Relaxed structures from a DFT study of these cases:
- tetrakis(dimethylamido)molybdenum adsorbed on bare C54-TiSi2(001)
- the reaction Mo(NMe2)4 → C8H23MoN4* + H* (by C-H scission; Mo(NMe2)4 = tetrakis(dimethylamido)molybdenum) on bare C54-TiSi2(001)
- the reaction Mo(NMe2)4 → Mo(NMe2)3* + NMe2* (Mo(NMe2)4 = tetrakis(dimethylamido)molybdenum) on bare C54-TiSi2(001)

They can include metastable forms and reference structures, such as a clean host or a free molecule. Learned potentials proposed many of the starting structures, and made any amorphous part.

A slab (C8H24MoN4Si64Ti32), relaxed in r2SCAN+rVV10 with the first 48 atoms held:
133
Lattice="12.5473 0 0 -1.763 12.492 0 0 0 27.5" pbc="T T F"
Si 4.962 0.254 6
Ti 2.242 0.781 6
Si 12.07 1.307 6
Si 9.447 1.816 6
Ti 6.727 2.342 6
Si 4.008 2.869 6
Si 1.384 3.377 6
Ti 11.212 3.904 6
Si 8.493 4.43 6
Si 5.869 4.939 6
Ti 3.15 5.465 6
Si 0.43 5.992 6
Si 10.354 6.5 6
Ti 7.634 7.027 6
Si 4.915 7.553 6
Si 2.292 8.062 6
Ti -0.428 8.588 6
Si 9.4 9.115 6
Si 6.776 9.623 6
Ti 4.057 10.15 6
Si 1.338 10.676 6
Si -1.286 11.184 6
Ti 8.542 11.711 6
Si 5.822 12.238 6
Ti 0 0 8.127
Si 9.828 0.527 8.127
Si 7.204 1.035 8.127
Ti 4.485 1.562 8.127
Si 1.765 2.088 8.127
Si 11.689 2.596 8.127
Ti 8.97 3.123 8.127
Si 6.25 3.65 8.127
Si 3.627 4.158 8.127
Ti 0.907 4.684 8.127
Si 10.735 5.211 8.127
Si 8.112 5.719 8.127
Ti 5.392 6.246 8.127
Si 2.673 6.773 8.127
Si 0.049 7.281 8.127
Ti 9.877 7.808 8.127
Si 7.158 8.334 8.127
Si 4.534 8.842 8.127
Ti 1.814 9.369 8.127
Si -0.905 9.896 8.127
Si 9.019 10.404 8.127
Ti 6.299 10.93 8.127
Si 3.58 11.457 8.127
Si 0.956 11.965 8.127
Ti 6.274 0 10.244
Si 3.547 0.514 10.242
Si 9.882 4.179 10.231
Ti -0.882 6.246 10.248
Si 0.902 8.313 10.231
Si 7.237 11.977 10.242
Si 0.895 1.072 10.328
Ti 10.762 1.558 10.323
Si 8.037 2.077 10.261
Si 5.431 2.542 10.276
Ti 2.708 3.124 10.297
Si -0.017 3.663 10.329
Ti 7.161 4.683 10.327
Si 4.466 5.199 10.259
Si 1.838 5.713 10.257
Si 8.946 6.779 10.257
Si 6.318 7.294 10.259
Ti 3.623 7.809 10.326
Si 10.801 8.829 10.329
Ti 8.076 9.368 10.296
Si 5.353 9.949 10.276
Si 2.748 10.415 10.261
Ti 0.022 10.934 10.323
Si 9.889 11.42 10.328
Si 3.277 1.71 12.316
Si 10.282 3.069 12.3
Si 0.502 9.423 12.3
Si 7.509 10.781 12.316
Si 11.204 0.117 12.419
Ti 8.541 0.77 12.414
Si 7.703 3.249 12.381
Ti 4.983 3.864 12.354
Si 2.122 4.538 12.355
Ti 9.386 5.462 12.386
Si 6.654 6.168 12.406
Si 4.129 6.326 12.406
Ti 1.397 7.03 12.386
Si 8.663 7.955 12.356
Ti 5.801 8.629 12.355
Si 3.082 9.242 12.381
Ti 2.243 11.721 12.413
Si -0.419 12.375 12.419
Si 5.851 1.211 12.452
Si -0.45 5.036 12.453
Si 11.235 7.456 12.454
Si 4.933 11.281 12.451
Ti 0.388 2.324 12.604
Ti 10.397 10.169 12.604
H 9.412 1.62 14.203
H 1.372 10.871 14.203
Mo 0 0 14.551
H 3.829 0.041 14.56
H 6.956 12.45 14.561
N 0.414 2.25 14.724
N 10.37 10.242 14.724
C 9.369 0.785 14.936
H 2.523 2.065 14.913
H 8.262 10.426 14.914
C 1.416 11.706 14.935
H 10.952 2.862 15.048
H -0.167 9.63 15.048
H 1.896 3.709 15.132
H 8.889 8.783 15.133
N 10.694 0.352 15.288
C 1.698 2.646 15.324
C 9.087 9.845 15.324
N 0.091 12.14 15.288
C 11.949 3.028 15.448
H -0.381 4.101 15.37
H 11.166 8.391 15.37
C -1.164 9.464 15.448
H 8.834 1.21 15.792
H 1.951 11.282 15.792
H 1.68 2.512 16.414
H 9.105 9.98 16.414
H 11.947 2.769 16.517
H -1.162 9.723 16.517
C 10.768 0.104 16.723
C 0.017 12.388 16.722
H 0.879 0.464 16.979
H 9.905 12.028 16.98
H 2.623 0.508 17.064
H 8.161 11.983 17.064
H 10.77 1.035 17.306
H 0.014 11.457 17.306

A slab (C8H24MoN4Si64Ti32), relaxed in r2SCAN+rVV10 with the first 48 atoms held:
133
Lattice="12.5473 0 0 -1.763 12.492 0 0 0 27.5" pbc="T T F"
Si 4.962 0.254 6
Ti 2.242 0.781 6
Si 12.07 1.307 6
Si 9.447 1.816 6
Ti 6.727 2.342 6
Si 4.008 2.869 6
Si 1.384 3.377 6
Ti 11.212 3.904 6
Si 8.493 4.43 6
Si 5.869 4.939 6
Ti 3.15 5.465 6
Si 0.43 5.992 6
Si 10.354 6.5 6
Ti 7.634 7.027 6
Si 4.915 7.553 6
Si 2.292 8.062 6
Ti -0.428 8.588 6
Si 9.4 9.115 6
Si 6.776 9.623 6
Ti 4.057 10.15 6
Si 1.338 10.676 6
Si -1.286 11.184 6
Ti 8.542 11.711 6
Si 5.822 12.238 6
Ti 0 0 8.127
Si 9.828 0.527 8.127
Si 7.204 1.035 8.127
Ti 4.485 1.562 8.127
Si 1.765 2.088 8.127
Si 11.689 2.596 8.127
Ti 8.97 3.123 8.127
Si 6.25 3.65 8.127
Si 3.627 4.158 8.127
Ti 0.907 4.684 8.127
Si 10.735 5.211 8.127
Si 8.112 5.719 8.127
Ti 5.392 6.246 8.127
Si 2.673 6.773 8.127
Si 0.049 7.281 8.127
Ti 9.877 7.808 8.127
Si 7.158 8.334 8.127
Si 4.534 8.842 8.127
Ti 1.814 9.369 8.127
Si -0.905 9.896 8.127
Si 9.019 10.404 8.127
Ti 6.299 10.93 8.127
Si 3.58 11.457 8.127
Si 0.956 11.965 8.127
Ti 6.257 0.004 10.249
Si 0.917 1.054 10.247
Si 8.054 2.069 10.247
Ti 2.713 3.118 10.25
Si -0.015 3.632 10.232
Si 6.3 7.305 10.241
Si 0.906 8.31 10.24
Si 7.224 11.981 10.232
Si 3.536 0.567 10.284
Ti 10.759 1.561 10.293
Si 5.434 2.556 10.284
Si 9.883 4.179 10.3
Ti 7.172 4.681 10.311
Si 4.475 5.189 10.255
Si 1.855 5.662 10.289
Ti -0.87 6.245 10.317
Si 8.976 6.753 10.322
Ti 3.603 7.808 10.344
Si 10.777 8.863 10.324
Ti 8.076 9.37 10.317
Si 5.352 9.952 10.289
Si 2.732 10.427 10.256
Ti 0.035 10.934 10.312
Si 9.871 11.437 10.304
Si 7.688 3.204 12.34
Si -0.336 4.781 12.297
Si 6.634 6.161 12.315
Si 0.573 9.453 12.316
Si 7.537 10.831 12.299
Si -0.491 12.408 12.34
Si 11.264 0.17 12.399
Ti 8.551 0.781 12.392
Ti 0.421 2.341 12.392
Si 10.248 2.957 12.391
Ti 5.001 3.867 12.381
Si 4.085 6.295 12.401
Ti 1.407 7.007 12.375
Si 11.223 7.651 12.417
Si 8.531 7.962 12.417
Ti 5.799 8.607 12.377
Si 3.12 9.319 12.402
Ti 2.206 11.747 12.382
Si 5.82 1.201 12.453
Si 3.154 1.92 12.453
Si 2.274 4.319 12.467
Si 4.931 11.295 12.468
Ti 9.465 5.511 12.585
Ti 10.289 10.103 12.589
H 0.48 6.231 14.179
H 6.733 9.377 14.182
Mo 9.878 7.801 14.545
N 9.45 5.556 14.707
H 1.193 7.841 14.69
H 6.014 7.768 14.686
N 10.306 10.043 14.711
H 7.343 5.748 14.911
H -0.134 9.851 14.912
H 11.46 4.94 15.015
C 0.515 7.007 14.973
C 6.694 8.599 14.974
H 8.298 10.664 15.022
H 7.962 4.093 15.079
H -0.753 11.504 15.092
H 10.247 3.7 15.339
C 8.167 5.149 15.299
N -0.819 7.449 15.293
N 8.026 8.151 15.295
C -0.957 10.446 15.305
C 10.465 4.773 15.421
C 9.291 10.816 15.437
H 9.519 11.888 15.382
H 0.99 6.499 15.821
H 6.22 9.104 15.823
H 8.189 5.25 16.393
H -0.979 10.337 16.398
H 10.474 5.029 16.491
H 9.275 10.537 16.501
C -0.91 7.714 16.723
C 8.107 7.872 16.723
H 9.002 7.289 16.965
H 10.74 8.294 16.963
H 7.257 7.264 17.056
H -0.064 8.322 17.067
H -0.927 6.79 17.318
H 8.121 8.792 17.326

A slab (C8H24MoN4Si64Ti32), relaxed in r2SCAN+rVV10 with the first 48 atoms held:
133
Lattice="12.5473 0 0 -1.763 12.492 0 0 0 27.5" pbc="T T F"
Si 4.962 0.254 6
Ti 2.242 0.781 6
Si 12.07 1.307 6
Si 9.447 1.816 6
Ti 6.727 2.342 6
Si 4.008 2.869 6
Si 1.384 3.377 6
Ti 11.212 3.904 6
Si 8.493 4.43 6
Si 5.869 4.939 6
Ti 3.15 5.465 6
Si 0.43 5.992 6
Si 10.354 6.5 6
Ti 7.634 7.027 6
Si 4.915 7.553 6
Si 2.292 8.062 6
Ti -0.428 8.588 6
Si 9.4 9.115 6
Si 6.776 9.623 6
Ti 4.057 10.15 6
Si 1.338 10.676 6
Si -1.286 11.184 6
Ti 8.542 11.711 6
Si 5.822 12.238 6
Ti 0 0 8.127
Si 9.828 0.527 8.127
Si 7.204 1.035 8.127
Ti 4.485 1.562 8.127
Si 1.765 2.088 8.127
Si 11.689 2.596 8.127
Ti 8.97 3.123 8.127
Si 6.25 3.65 8.127
Si 3.627 4.158 8.127
Ti 0.907 4.684 8.127
Si 10.735 5.211 8.127
Si 8.112 5.719 8.127
Ti 5.392 6.246 8.127
Si 2.673 6.773 8.127
Si 0.049 7.281 8.127
Ti 9.877 7.808 8.127
Si 7.158 8.334 8.127
Si 4.534 8.842 8.127
Ti 1.814 9.369 8.127
Si -0.905 9.896 8.127
Si 9.019 10.404 8.127
Ti 6.299 10.93 8.127
Si 3.58 11.457 8.127
Si 0.956 11.965 8.127
Si 0.917 1.053 10.247
Si 8.053 2.07 10.247
Si -0.015 3.633 10.233
Si 6.301 7.305 10.24
Si 0.906 8.309 10.241
Si 7.223 11.982 10.233
Ti 6.256 0.004 10.25
Si 3.536 0.567 10.285
Ti 10.758 1.561 10.292
Si 5.433 2.556 10.285
Ti 2.713 3.119 10.251
Si 9.882 4.178 10.302
Ti 7.171 4.682 10.312
Si 4.473 5.19 10.255
Si 1.857 5.663 10.289
Ti -0.87 6.245 10.316
Si 8.978 6.752 10.321
Ti 3.604 7.808 10.342
Si 10.776 8.863 10.322
Ti 8.076 9.37 10.317
Si 5.35 9.953 10.289
Si 2.732 10.425 10.256
Ti 0.035 10.933 10.312
Si 9.871 11.437 10.303
Si 7.687 3.204 12.341
Si -0.337 4.782 12.298
Si 6.63 6.162 12.318
Si 0.576 9.454 12.317
Si 7.542 10.833 12.299
Si -0.483 12.41 12.341
Si 11.268 0.17 12.396
Ti 8.55 0.782 12.391
Ti 0.42 2.342 12.391
Si 10.249 2.954 12.394
Ti 4.999 3.869 12.383
Si 4.08 6.297 12.401
Ti 1.404 7.004 12.376
Si 11.225 7.654 12.415
Si 8.531 7.96 12.415
Ti 5.802 8.612 12.373
Si 3.124 9.318 12.402
Ti 2.206 11.747 12.383
Si 5.819 1.201 12.455
Si 3.151 1.922 12.455
Si 2.274 4.319 12.47
Si 4.932 11.296 12.47
Ti 9.467 5.512 12.586
Ti 10.287 10.103 12.586
H 0.474 6.237 14.184
H 6.738 9.371 14.178
Mo 9.878 7.804 14.544
N 9.454 5.558 14.706
H 1.195 7.839 14.701
H 6.009 7.779 14.715
N 10.304 10.05 14.706
H 7.348 5.747 14.909
H -0.136 9.858 14.907
H 11.464 4.942 15.014
C 0.511 7.009 14.981
C 6.7 8.606 14.982
H 8.295 10.67 15.017
H 7.967 4.094 15.076
H -0.753 11.513 15.073
H 10.25 3.706 15.349
C 8.171 5.149 15.298
N -0.822 7.457 15.3
N 8.032 8.152 15.296
C -0.959 10.457 15.296
C 10.471 4.779 15.424
C 9.289 10.827 15.428
H 9.513 11.9 15.36
H 0.981 6.496 15.829
H 6.241 9.132 15.828
H 8.192 5.249 16.391
H -0.979 10.358 16.39
H 10.483 5.042 16.492
H 9.276 10.558 16.495
C -0.906 7.74 16.727
C 8.12 7.87 16.723
H 9.016 7.285 16.959
H 10.747 8.325 16.965
H 7.271 7.262 17.059
H -0.056 8.346 17.062
H -0.925 6.821 17.332
H 8.139 8.788 17.327

A slab (C8H24MoN4Si64Ti32), relaxed in r2SCAN+rVV10 with the first 48 atoms held:
133
Lattice="12.5473 0 0 -1.763 12.492 0 0 0 27.5" pbc="T T F"
Si 4.962 0.254 6
Ti 2.242 0.781 6
Si 12.07 1.307 6
Si 9.447 1.816 6
Ti 6.727 2.342 6
Si 4.008 2.869 6
Si 1.384 3.377 6
Ti 11.212 3.904 6
Si 8.493 4.43 6
Si 5.869 4.939 6
Ti 3.15 5.465 6
Si 0.43 5.992 6
Si 10.354 6.5 6
Ti 7.634 7.027 6
Si 4.915 7.553 6
Si 2.292 8.062 6
Ti -0.428 8.588 6
Si 9.4 9.115 6
Si 6.776 9.623 6
Ti 4.057 10.15 6
Si 1.338 10.676 6
Si -1.286 11.184 6
Ti 8.542 11.711 6
Si 5.822 12.238 6
Ti 0 0 8.127
Si 9.828 0.527 8.127
Si 7.204 1.035 8.127
Ti 4.485 1.562 8.127
Si 1.765 2.088 8.127
Si 11.689 2.596 8.127
Ti 8.97 3.123 8.127
Si 6.25 3.65 8.127
Si 3.627 4.158 8.127
Ti 0.907 4.684 8.127
Si 10.735 5.211 8.127
Si 8.112 5.719 8.127
Ti 5.392 6.246 8.127
Si 2.673 6.773 8.127
Si 0.049 7.281 8.127
Ti 9.877 7.808 8.127
Si 7.158 8.334 8.127
Si 4.534 8.842 8.127
Ti 1.814 9.369 8.127
Si -0.905 9.896 8.127
Si 9.019 10.404 8.127
Ti 6.299 10.93 8.127
Si 3.58 11.457 8.127
Si 0.956 11.965 8.127
Ti 6.246 0.016 10.237
Si 8.023 2.104 10.243
Si 9.919 4.128 10.246
Ti -0.845 6.221 10.223
Si 8.954 6.784 10.242
Si 10.001 11.371 10.22
Si 7.105 12.014 10.227
Si 3.519 0.58 10.268
Si 0.904 1.098 10.305
Ti 10.753 1.54 10.32
Si 5.392 2.607 10.311
Ti 2.679 3.127 10.275
Si -0.008 3.631 10.327
Ti 7.198 4.685 10.301
Si 4.496 5.127 10.264
Si 1.866 5.687 10.282
Si 6.322 7.293 10.271
Ti 3.627 7.802 10.307
Si 0.927 8.303 10.275
Si 10.842 8.761 10.283
Si 5.366 9.949 10.339
Si 2.722 10.424 10.266
Ti 0.035 10.916 10.322
Ti 8.095 9.387 10.375
Si 8.65 11.871 12.08
Si 5.689 1.249 12.341
Ti 9.438 5.438 12.342
Si 4.145 6.305 12.299
Si -0.743 12.34 12.328
Ti 8.374 0.805 12.386
Si 10.311 3.001 12.356
Si 7.75 3.275 12.353
Si -0.39 4.997 12.37
Si 6.704 6.124 12.377
Ti 1.445 6.962 12.427
Si 11.311 7.443 12.418
Si 8.794 7.889 12.403
Ti 5.752 8.57 12.398
Si 3.138 9.342 12.394
Si 0.62 9.454 12.385
Ti 10.436 10.05 12.414
Ti 2.14 11.777 12.382
Si 3.113 1.857 12.45
Si 2.317 4.387 12.47
Si 4.883 11.277 12.474
Ti 4.937 3.836 12.648
Ti 0.538 2.422 12.663
Si 7.848 9.894 13.143
H 0.949 12.083 14.217
H 2.637 6.69 14.302
H 2.757 12.307 14.443
H 0.844 6.39 14.522
Mo 2.709 3.131 14.64
N 0.535 2.472 14.784
N 4.883 3.799 14.778
C 1.745 12.437 14.912
H 5.698 1.854 15.042
H -0.275 4.422 15.036
C 1.857 6.292 14.988
H 0.943 0.407 15.094
H 4.471 5.867 15.056
H 11.791 0.852 15.25
H 11.103 3.107 15.207
H 6.855 3.178 15.248
N 3.265 1.303 15.322
C 0.272 1.183 15.446
C 5.819 2.865 15.426
C -0.41 3.411 15.411
N 2.144 4.934 15.374
H 6.144 5.399 15.367
C 5.098 5.081 15.467
H 1.856 6.972 15.845
H 1.722 11.744 15.758
H 0.383 1.286 16.536
H 5.664 2.856 16.514
H -0.282 3.413 16.501
H 4.884 4.982 16.541
C 3.398 1.416 16.771
C 1.991 4.79 16.819
H 4.334 0.965 17.121
H 3.439 2.465 17.08
H 1.954 3.736 17.109
H 1.048 5.229 17.164
H 2.566 0.934 17.302
H 2.811 5.269 17.371

A slab (C8H24MoN4Si64Ti32), relaxed in r2SCAN+rVV10 with the first 48 atoms held:
133
Lattice="12.5473 0 0 -1.763 12.492 0 0 0 27.5" pbc="T T F"
Si 4.962 0.254 6
Ti 2.242 0.781 6
Si 12.07 1.307 6
Si 9.447 1.816 6
Ti 6.727 2.342 6
Si 4.008 2.869 6
Si 1.384 3.377 6
Ti 11.212 3.904 6
Si 8.493 4.43 6
Si 5.869 4.939 6
Ti 3.15 5.465 6
Si 0.43 5.992 6
Si 10.354 6.5 6
Ti 7.634 7.027 6
Si 4.915 7.553 6
Si 2.292 8.062 6
Ti -0.428 8.588 6
Si 9.4 9.115 6
Si 6.776 9.623 6
Ti 4.057 10.15 6
Si 1.338 10.676 6
Si -1.286 11.184 6
Ti 8.542 11.711 6
Si 5.822 12.238 6
Ti 0 0 8.127
Si 9.828 0.527 8.127
Si 7.204 1.035 8.127
Ti 4.485 1.562 8.127
Si 1.765 2.088 8.127
Si 11.689 2.596 8.127
Ti 8.97 3.123 8.127
Si 6.25 3.65 8.127
Si 3.627 4.158 8.127
Ti 0.907 4.684 8.127
Si 10.735 5.211 8.127
Si 8.112 5.719 8.127
Ti 5.392 6.246 8.127
Si 2.673 6.773 8.127
Si 0.049 7.281 8.127
Ti 9.877 7.808 8.127
Si 7.158 8.334 8.127
Si 4.534 8.842 8.127
Ti 1.814 9.369 8.127
Si -0.905 9.896 8.127
Si 9.019 10.404 8.127
Ti 6.299 10.93 8.127
Si 3.58 11.457 8.127
Si 0.956 11.965 8.127
Ti -0.879 6.249 10.233
Si 6.3 7.311 10.248
Ti 8.088 9.369 10.243
Si 9.876 11.428 10.249
Ti 4.508 12.489 10.233
Si 3.542 0.563 10.284
Si 0.893 1.106 10.277
Ti 10.738 1.561 10.333
Si 8.044 2.069 10.256
Si 5.41 2.591 10.321
Ti 2.696 3.123 10.285
Si -0.018 3.655 10.32
Si 9.896 4.176 10.256
Ti 7.202 4.685 10.333
Si 4.499 5.141 10.278
Si 1.85 5.682 10.284
Si 8.935 6.825 10.284
Ti 3.609 7.807 10.318
Si 0.906 8.309 10.276
Si 10.827 8.802 10.287
Si 5.35 9.936 10.287
Si 2.723 10.429 10.276
Ti 0.019 10.93 10.318
Si 7.242 11.913 10.283
Si 4.122 6.316 12.325
Si -0.495 12.422 12.323
Si 11.263 0.041 12.36
Ti 8.581 0.737 12.372
Si 5.832 1.24 12.366
Si 10.239 3.074 12.383
Si 7.699 3.171 12.382
Si -0.438 5.005 12.365
Ti 9.358 5.509 12.372
Si 6.676 6.206 12.359
Ti 1.425 6.958 12.417
Si 11.205 7.472 12.422
Ti 5.763 8.611 12.384
Si 3.077 9.294 12.399
Si 0.553 9.444 12.399
Ti 10.412 10.127 12.384
Si 4.97 11.268 12.423
Ti 2.204 11.78 12.418
Si 3.079 1.868 12.476
Si 2.317 4.377 12.477
Si 8.538 8.189 12.459
Si 7.635 10.55 12.458
Ti 0.444 2.421 12.652
Ti 4.95 3.824 12.651
H 4.584 0.105 14.32
H 0.811 6.124 14.309
H 2.465 6.888 14.528
H 1.151 11.857 14.499
Mo 2.695 3.12 14.651
N 0.501 2.493 14.787
N 4.888 3.747 14.785
H 5.666 1.785 15.046
H -0.28 4.454 15.044
C 1.687 6.238 14.992
C 1.93 12.491 14.986
H 0.871 0.419 15.068
H 4.518 5.821 15.068
H 11.722 0.898 15.232
H 6.216 5.344 15.221
C 0.21 1.203 15.433
N 3.191 1.292 15.372
H 6.818 3.085 15.363
H 11.121 3.153 15.373
N 2.2 4.947 15.376
C 5.182 5.038 15.429
C 5.767 2.783 15.464
C -0.375 3.458 15.467
H 1.302 6.798 15.85
H 2.286 11.915 15.845
H 0.319 1.282 16.523
H 5.537 2.743 16.539
H -0.14 3.503 16.54
H 5.08 4.959 16.52
C 2.983 1.33 16.817
C 2.418 4.916 16.819
H 2.386 2.199 17.107
H 3.026 4.054 17.108
H 2.424 0.452 17.161
H 2.972 5.801 17.156
H 3.932 1.366 17.37
H 1.474 4.874 17.379

A slab (C8H24MoN4Si64Ti32), relaxed in r2SCAN+rVV10 with the first 48 atoms held:
133
Lattice="12.5473 0 0 -1.763 12.492 0 0 0 27.5" pbc="T T F"
Si 4.962 0.254 6
Ti 2.242 0.781 6
Si 12.07 1.307 6
Si 9.447 1.816 6
Ti 6.727 2.342 6
Si 4.008 2.869 6
Si 1.384 3.377 6
Ti 11.212 3.904 6
Si 8.493 4.43 6
Si 5.869 4.939 6
Ti 3.15 5.465 6
Si 0.43 5.992 6
Si 10.354 6.5 6
Ti 7.634 7.027 6
Si 4.915 7.553 6
Si 2.292 8.062 6
Ti -0.428 8.588 6
Si 9.4 9.115 6
Si 6.776 9.623 6
Ti 4.057 10.15 6
Si 1.338 10.676 6
Si -1.286 11.184 6
Ti 8.542 11.711 6
Si 5.822 12.238 6
Ti 0 0 8.127
Si 9.828 0.527 8.127
Si 7.204 1.035 8.127
Ti 4.485 1.562 8.127
Si 1.765 2.088 8.127
Si 11.689 2.596 8.127
Ti 8.97 3.123 8.127
Si 6.25 3.65 8.127
Si 3.627 4.158 8.127
Ti 0.907 4.684 8.127
Si 10.735 5.211 8.127
Si 8.112 5.719 8.127
Ti 5.392 6.246 8.127
Si 2.673 6.773 8.127
Si 0.049 7.281 8.127
Ti 9.877 7.808 8.127
Si 7.158 8.334 8.127
Si 4.534 8.842 8.127
Ti 1.814 9.369 8.127
Si -0.905 9.896 8.127
Si 9.019 10.404 8.127
Ti 6.299 10.93 8.127
Si 3.58 11.457 8.127
Si 0.956 11.965 8.127
Si 3.712 0.421 10.228
Si 0.776 1.105 10.238
Ti 10.717 1.582 10.236
Si 8.01 2.109 10.236
Si 4.436 5.22 10.247
Si 8.974 6.733 10.231
Si 6.328 7.243 10.244
Si 5.395 9.867 10.2
Si 7.23 11.971 10.228
Ti 6.298 0.006 10.311
Si 5.381 2.609 10.298
Si -0.033 3.694 10.266
Si 9.897 4.123 10.274
Ti 7.179 4.683 10.284
Si 1.8 5.775 10.277
Ti 11.639 6.251 10.261
Ti 3.609 7.809 10.266
Si 0.878 8.383 10.344
Si 10.799 8.864 10.258
Ti 8.08 9.36 10.314
Ti 2.682 3.12 10.375
Si 2.697 10.367 10.375
Ti 0.005 10.917 10.421
Si 9.866 11.517 10.365
Si 2.239 0.633 12.02
Si 5.094 10.984 12.246
Ti 8.429 0.774 12.322
Si 4.195 6.481 12.298
Si 11.197 7.654 12.321
Si 8.615 7.815 12.326
Ti 5.972 8.601 12.319
Si 5.652 1.469 12.408
Ti 0.403 2.43 12.428
Si 10.207 2.82 12.392
Si 7.636 3.254 12.353
Ti 4.979 3.995 12.415
Si 2.089 4.663 12.414
Si -0.485 4.878 12.36
Ti 9.422 5.407 12.376
Si 6.73 6.087 12.403
Si 7.59 10.896 12.353
Si 11.218 0.402 12.46
Si 3.286 9.075 12.48
Ti 10.162 10.099 12.463
Ti 1.371 7.161 12.598
Ti 2.503 11.604 12.702
Si 0.243 9.792 12.986
Si 2.967 2.621 13.133
N -1.346 10.493 14.159
H 9.54 9.151 14.342
H -0.559 12.427 14.265
Mo 1.961 9.343 14.571
N 1.78 7.178 14.676
N 3.06 11.252 14.682
H 3.231 0.171 14.778
H 3.88 7.026 14.918
C 10.393 9.556 14.936
H 4.919 10.282 14.937
C -1.008 11.686 14.924
H -0.317 7.029 14.987
H 4.987 12.053 15.03
H 2.994 5.515 15.178
C 2.96 6.603 15.327
H 10.951 8.675 15.265
C 4.387 11.167 15.29
H 10.625 12.132 15.33
H 0.601 5.571 15.388
C 0.614 6.668 15.421
C 2.338 12.343 15.36
H 4.752 0.724 15.483
H -0.313 11.463 15.735
H 9.935 10.06 15.79
H 1.965 12.016 16.339
H 2.934 6.792 16.407
H 4.318 11.126 16.382
H 0.657 6.989 16.47
N 1.48 9.484 16.533
H 3.548 9.086 16.758
H -0.59 9.664 16.801
C 2.655 9.284 17.36
C 0.322 9.6 17.382
H 2.528 8.428 18.04
H 2.868 10.165 17.987
H 0.383 10.495 18.024
H 0.233 8.736 18.06

A slab (C8H24MoN4Si64Ti32), relaxed in r2SCAN+rVV10 with the first 48 atoms held:
133
Lattice="12.5473 0 0 -1.763 12.492 0 0 0 27.5" pbc="T T F"
Si 4.962 0.254 6
Ti 2.242 0.781 6
Si 12.07 1.307 6
Si 9.447 1.816 6
Ti 6.727 2.342 6
Si 4.008 2.869 6
Si 1.384 3.377 6
Ti 11.212 3.904 6
Si 8.493 4.43 6
Si 5.869 4.939 6
Ti 3.15 5.465 6
Si 0.43 5.992 6
Si 10.354 6.5 6
Ti 7.634 7.027 6
Si 4.915 7.553 6
Si 2.292 8.062 6
Ti -0.428 8.588 6
Si 9.4 9.115 6
Si 6.776 9.623 6
Ti 4.057 10.15 6
Si 1.338 10.676 6
Si -1.286 11.184 6
Ti 8.542 11.711 6
Si 5.822 12.238 6
Ti 0 0 8.127
Si 9.828 0.527 8.127
Si 7.204 1.035 8.127
Ti 4.485 1.562 8.127
Si 1.765 2.088 8.127
Si 11.689 2.596 8.127
Ti 8.97 3.123 8.127
Si 6.25 3.65 8.127
Si 3.627 4.158 8.127
Ti 0.907 4.684 8.127
Si 10.735 5.211 8.127
Si 8.112 5.719 8.127
Ti 5.392 6.246 8.127
Si 2.673 6.773 8.127
Si 0.049 7.281 8.127
Ti 9.877 7.808 8.127
Si 7.158 8.334 8.127
Si 4.534 8.842 8.127
Ti 1.814 9.369 8.127
Si -0.905 9.896 8.127
Si 9.019 10.404 8.127
Ti 6.299 10.93 8.127
Si 3.58 11.457 8.127
Si 0.956 11.965 8.127
Si 0.929 1.036 10.243
Si 8.056 2.072 10.247
Ti 2.714 3.108 10.236
Si -0.007 3.626 10.229
Si 6.299 7.307 10.239
Si 7.22 11.987 10.228
Ti 6.262 0.003 10.256
Si 3.547 0.554 10.273
Ti 10.765 1.566 10.297
Si 5.435 2.56 10.28
Si 9.885 4.185 10.302
Ti 7.171 4.678 10.315
Si 4.463 5.195 10.254
Ti -0.877 6.244 10.315
Si 8.977 6.762 10.318
Ti 3.607 7.81 10.336
Si 0.91 8.291 10.262
Si 10.776 8.865 10.305
Ti 8.072 9.372 10.317
Si 5.346 9.947 10.287
Si 2.726 10.418 10.259
Ti 0.039 10.935 10.283
Si 9.873 11.441 10.301
Si 1.836 5.672 10.362
Si 7.7 3.199 12.342
Si 6.634 6.161 12.309
Si 0.54 9.491 12.307
Si 7.553 10.844 12.287
Si -0.504 12.364 12.335
Si 11.265 0.17 12.397
Ti 8.539 0.778 12.391
Si 5.798 1.241 12.437
Si 3.186 1.857 12.403
Ti 0.444 2.337 12.361
Si 10.267 2.967 12.403
Ti 4.995 3.884 12.376
Si -0.328 4.822 12.355
Si 4.051 6.311 12.374
Si 11.2 7.66 12.38
Si 8.535 7.966 12.418
Ti 5.807 8.601 12.379
Si 3.118 9.319 12.402
Ti 2.211 11.741 12.389
Si 2.272 4.202 12.49
Si 4.941 11.26 12.453
Ti 9.443 5.515 12.576
Ti 1.281 7.001 12.582
Ti 10.307 10.105 12.575
H 0.16 5.749 13.51
H 6.804 9.339 14.16
Mo 9.913 7.81 14.524
N 9.514 5.562 14.7
C 0.66 7.441 14.665
H 6.03 7.773 14.701
N 10.252 10.063 14.692
H 7.399 5.709 14.874
H -0.186 9.961 14.937
H 8.22 10.648 14.938
H 1.192 8.34 15.024
C 6.732 8.591 14.978
H 8.055 4.069 15.075
H 11.537 5.053 15.091
N -0.743 7.537 15.066
H 1.125 6.605 15.227
H -0.894 11.564 15.203
H 10.383 3.718 15.281
C 8.23 5.134 15.28
N 8.044 8.111 15.339
C -1.047 10.486 15.345
H 9.406 11.885 15.347
C 10.534 4.795 15.427
C 9.196 10.808 15.388
H 6.253 9.139 15.798
H 8.234 5.253 16.37
H -1.092 10.304 16.428
H 9.145 10.517 16.446
H 10.464 4.991 16.507
C -0.858 7.592 16.52
C 8.037 7.831 16.771
H 10.677 7.884 16.846
H -0.182 8.35 16.929
H -0.621 6.628 16.985
H 7.155 7.243 17.058
H 8.904 7.239 17.07
H 8.026 8.753 17.372
